Relaxed surfaces of Cu7Li2NbV2Te12 (Cmm2)

Miller indices refer to the conventional cell with roughly a = 24.8 Å, b = 8.3 Å, c = 6.3 Å. A slab's termination, or an adsorbate's site, needn't be the most stable one. Unless it was free, the lattice is the bulk crystal's, which may come from another functional.

A (001) slab (14 Cu, 4 Li, 2 Nb, 24 Te and 4 V atoms), relaxed in r2SCAN with the first 12 atoms held:
48
Lattice="8.2994 0 0 4.1497 12.3874 0 0 0 24.3729" pbc="T T F"
Te 1.94 4.14 10.598
Te 6.36 4.14 10.598
Te 6.089 8.248 10.598
Te 10.51 8.248 10.598
Te 2.037 0 10.663
Te 6.262 0 10.663
Te 4.15 2.032 13.721
Te 8.299 2.116 13.739
Te 8.299 6.059 13.71
Te 4.15 6.329 13.71
Te 4.15 10.272 13.739
Te 8.299 10.356 13.721
Te 4.15 2.038 7.406
Te 8.299 2.105 7.425
Te 8.299 6.063 7.396
Te 4.15 6.325 7.396
Te 4.15 10.282 7.425
Te 8.299 10.35 7.406
Cu 0 0 8.989
Cu 2.047 2.06 9.023
Cu 6.253 2.06 9.023
V 8.299 4.114 8.984
Li 4.15 4.166 9.048
Cu 2.075 6.194 8.986
Cu 6.225 6.194 8.986
Li 8.299 8.221 9.048
V 4.15 8.274 8.984
Cu 6.196 10.327 9.023
Cu 10.403 10.327 9.023
Nb 4.15 0 9.066
Cu 0 0 15.292
Cu 2.046 2.06 15.338
Cu 6.254 2.06 15.338
V 8.299 4.117 15.315
Cu 2.075 6.194 15.299
Cu 6.225 6.194 15.299
V 4.15 8.27 15.315
Cu 6.195 10.327 15.338
Cu 10.403 10.327 15.338
Nb 4.15 0 15.395
Li 4.15 4.167 15.352
Li 8.299 8.221 15.352
Te 1.948 4.14 16.911
Te 6.352 4.14 16.911
Te 6.097 8.247 16.911
Te 10.502 8.247 16.911
Te 2.033 0 16.98
Te 6.266 0 16.98

A (100) slab (7 Cu, 2 Li, 1 Nb, 12 Te and 2 V atoms), relaxed in r2SCAN:
24
Lattice="6.3195 0 0 0 8.2994 0 0 0 27.1674" pbc="T T F"
Te 4.819 0.182 7.435
Cu 0.012 6.582 7.589
Li 6.301 4.003 9.416
Te 1.583 6.236 9.441
V 6.285 0.004 9.472
Te 1.605 1.87 9.551
Te 4.663 8.249 11.444
Cu 6.283 1.983 11.549
Te 4.628 4.091 11.521
Cu 6.237 6.183 11.466
Cu 6.174 0.112 13.584
Te 1.607 2.062 13.584
Nb 6.275 4.121 13.584
Te 1.495 6.264 13.584
Cu 6.283 1.983 15.618
Te 4.628 4.091 15.646
Cu 6.237 6.183 15.701
Te 4.663 8.249 15.724
Te 1.605 1.87 17.616
V 6.285 0.004 17.695
Te 1.583 6.236 17.726
Li 6.301 4.003 17.752
Cu 0.012 6.582 19.579
Te 4.819 0.182 19.733

A (201) slab (14 Cu, 4 Li, 2 Nb, 24 Te and 4 V atoms), relaxed in r2SCAN with the first 20 atoms held:
48
Lattice="8.2994 0 0 4.1497 13.9063 0 0 0 26.2012" pbc="T T F"
Te 4.15 5.427 11.2
Te 6.089 12.383 11.243
Te 10.51 12.383 11.243
Te 8.299 5.494 11.253
Cu 8.299 2.901 11.681
Nb 4.15 2.858 11.764
Cu 2.045 4.716 12.654
Cu 6.254 4.716 12.654
Te 8.299 9.019 13.019
Te 4.15 9.26 13.142
Te 2.037 2.135 13.182
Te 6.262 2.135 13.182
Li 4.15 6.583 13.632
V 8.299 6.563 13.562
Cu 6.225 8.416 14.5
Cu 10.374 8.416 14.5
Te 1.94 5.852 15.005
Te 6.36 5.852 15.005
Te 4.15 12.759 14.96
Te 8.299 12.842 14.983
Te 8.299 11.774 7.345
Te 4.15 12.096 7.505
Li 4.15 9.42 7.928
V 8.299 9.463 8.284
Cu 6.192 11.25 8.882
Cu 10.407 11.25 8.882
Te 8.299 1.718 9.335
Te 4.15 1.792 9.356
Te 6.272 8.674 9.434
Te 10.327 8.674 9.434
Li 8.299 13.032 9.788
V 4.15 13.128 9.817
Cu 2.042 1.045 10.787
Cu 6.258 1.045 10.787
Li 8.299 10.203 15.476
V 4.15 10.262 15.451
Cu 6.191 12.063 16.398
Cu 10.407 12.063 16.398
Te 8.299 2.793 16.891
Te 6.088 9.499 16.868
Te 10.511 9.499 16.868
Te 4.15 2.585 17.097
Cu 8.299 0.144 17.232
Nb 8.299 13.863 17.438
Cu 1.937 1.572 17.83
Cu 6.363 1.572 17.83
Te 6.163 13.097 18.804
Te 10.435 13.097 18.804

A (111) slab (21 Cu, 6 Li, 3 Nb, 36 Te and 6 V atoms), relaxed in r2SCAN with the first 41 atoms held:
72
Lattice="10.4315 0 0 -3.3015 12.64 0 0 0 31.9697" pbc="T T F"
Te 4.527 12.629 11.591
V 0.032 4.043 12.315
Cu -1.661 10.379 12.324
Te 0.994 10.408 12.317
Te 7.946 4.045 12.422
Cu 1.64 1.775 13.144
Te 4.295 1.751 13.126
Te 7.73 8.103 13.078
Li 0 8.057 13.172
Cu 1.687 5.829 13.954
Te 4.302 5.964 13.971
Te -2.663 12.138 14.01
Nb -0.018 12.135 14.023
Te 0.6 3.577 14.725
Li 3.301 3.583 14.829
Te 4.285 9.823 14.778
Cu 1.687 9.872 14.823
Cu 4.989 1.268 15.643
Te 7.586 1.331 15.619
V 3.333 7.614 15.605
Te 0.816 7.57 15.702
Te 7.604 5.199 16.381
Cu 4.988 5.329 16.418
Cu 3.34 11.65 16.414
Te 0.699 11.629 16.519
V 6.635 3.043 17.242
Te 7.597 9.408 17.245
Te 4.117 3.045 17.349
Cu 4.942 9.379 17.252
Te 3.902 7.103 18.006
Te 0.467 0.751 18.053
Cu 8.243 0.775 18.071
Li 6.603 7.057 18.1
Cu 8.29 4.829 18.882
Te 0.474 4.964 18.898
Te 3.94 11.138 18.938
Nb 6.585 11.135 18.951
Te 7.204 2.577 19.652
Te 0.456 8.823 19.705
Li -0.527 2.583 19.757
Cu -2.141 8.872 19.751
Te 3.863 11.071 7.734
Te 8.753 2.557 8.154
Nb 7.189 0.682 9.065
Te 7.924 6.709 9.075
Te 4.788 1.659 9.28
Cu 5.514 7.016 9.345
Li 1.531 11.47 9.546
Li 6.862 3.86 9.704
Te -2.455 10.789 9.834
Cu 5.339 10.822 9.881
Te 1.065 2.343 10.733
V 7.074 8.571 10.696
Cu 8.94 2.222 10.76
Te 4.532 8.618 10.906
Te 0.974 6.22 11.446
Cu 0.021 0.04 11.502
Cu 8.778 6.305 11.506
Te 3.769 0.448 20.229
Cu 1.126 0.336 20.542
V -0.496 6.549 20.589
Te 7.424 6.566 20.649
Cu -0.769 10.878 20.596
Cu 1.217 4.287 21.328
Te 7.27 10.631 21.469
Te 3.767 4.194 21.58
Cu 0.967 8.142 22.003
V 2.845 2.001 22.159
Te 0.292 2.04 22.285
Cu 0.3 12.176 22.532
Te 0.229 6.027 22.976
Te 3.627 1.157 24.379
